Relaxed surfaces of Nb2CH2 (P-3m1)

Miller indices refer to the conventional cell with roughly a = 3.2 Å, c = 5.2 Å. A slab's termination, or an adsorbate's site, needn't be the most stable one. Unless it was free, the lattice is the bulk crystal's, which may come from another functional.

A (0001) slab (3 C, 6 H and 6 Nb atoms), relaxed in PBEsol:
15
Lattice="3.188 0 0 -1.594 2.7609 0 0 0 29.1675" pbc="T T F"
H 0 1.841 7.275
Nb 1.594 0.92 8.276
C 0 0 9.418
Nb 0 1.841 10.604
H 1.594 0.92 11.447
H 0 1.841 12.564
Nb 1.594 0.92 13.401
C 0 0 14.584
Nb 0 1.841 15.766
H 1.594 0.92 16.604
H 0 1.841 17.721
Nb 1.594 0.92 18.563
C 0 0 19.749
Nb 0 1.841 20.892
H 1.594 0.92 21.893

A (01-11) slab (6 C, 12 H and 12 Nb atoms), relaxed in PBEsol:
30
Lattice="3.188 0 0 -1.594 5.8589 0 0 0 28.2929" pbc="T T F"
H 1.598 3.241 7.29
C 0.002 0.007 7.973
Nb 0.002 4.408 7.994
Nb 1.596 1.453 8.353
H 0.002 2.616 8.709
H 0.002 4.521 9.844
Nb 1.597 5.681 10.276
C 1.595 1.319 10.469
Nb 0 2.801 10.756
H 1.595 3.958 11.172
H 1.595 5.812 12.249
Nb 1.595 1.136 12.66
C 0.001 2.602 12.934
Nb 1.594 4.077 13.171
H 0 5.259 13.605
H 1.594 1.246 14.688
Nb 0 2.428 15.122
C 1.593 3.903 15.359
Nb -0.001 5.369 15.633
H -0.001 0.693 16.044
H -0.001 2.547 17.121
Nb 1.594 3.704 17.537
C -0.001 5.186 17.824
Nb -0.003 0.824 18.017
H 1.592 1.984 18.448
H 1.592 3.889 19.583
Nb -0.002 5.053 19.94
C -0.002 0.639 20.319
Nb 1.592 2.097 20.299
H -0.004 3.264 21.002

A (01-12) slab (6 C, 12 H and 12 Nb atoms), relaxed in PBEsol:
30
Lattice="3.188 0 0 0 7.5627 0 0 0 24.6775" pbc="T T F"
H 0 2.666 7.244
Nb 1.594 1.399 7.534
C 0 7.521 7.527
H 0 4.907 7.734
Nb 1.594 6.194 8.036
Nb 0 3.554 9.223
H 1.594 4.737 9.313
C 1.594 2.06 9.519
Nb 0 0.558 9.805
H 1.594 6.885 9.773
Nb 1.594 5.514 11.166
H 0 6.753 11.188
C 0 4.028 11.357
H 0 1.302 11.608
Nb 1.594 2.568 11.631
Nb 0 7.511 13.047
H 1.594 1.214 13.07
C 1.594 6.051 13.32
H 1.594 3.326 13.489
Nb 0 4.565 13.512
Nb 1.594 1.959 14.873
H 0 3.194 14.904
C 0 0.456 15.159
H 0 5.342 15.365
Nb 1.594 6.525 15.455
Nb 0 3.885 16.642
H 1.594 5.172 16.944
Nb 0 1.118 17.144
C 1.594 2.558 17.151
H 1.594 7.413 17.434

A (01-13) slab (8 C, 16 H and 16 Nb atoms), relaxed in PBEsol:
40
Lattice="3.188 0 0 -1.594 9.7625 0 0 0 26.4994" pbc="T T F"
H 0 2.663 7.312
Nb 1.594 1.399 7.792
C 1.594 9.742 8.052
H 1.594 4.947 8.721
H 1.594 7.201 8.755
Nb 0 8.516 8.796
Nb 0 3.732 9.129
C 1.594 2.343 9.65
Nb 0 0.942 10.194
H 0 7.33 10.331
H 0 9.492 10.383
Nb 1.594 6.121 10.46
C 0 4.726 11.033
Nb 1.594 3.309 11.592
H 0 2.068 11.825
H 1.594 9.652 11.818
Nb 0 8.442 12.017
C 1.594 7.017 12.47
Nb 0 5.633 13.009
H 1.594 2.237 13.236
H 1.594 4.397 13.264
Nb 0 1.001 13.491
C 0 9.379 14.029
Nb 1.594 7.954 14.483
H 0 4.567 14.674
H 0 6.745 14.681
Nb 1.594 3.325 14.907
C 0 1.908 15.466
Nb 1.594 0.513 16.039
H 1.594 6.905 16.117
H 1.594 9.067 16.169
Nb 0 5.692 16.305
C 1.594 4.292 16.849
Nb 0 2.902 17.371
Nb 1.594 7.88 17.704
H 0 9.196 17.745
H 1.594 1.687 17.778
C 0 6.654 18.448
Nb 1.594 5.235 18.708
H 0 3.971 19.188
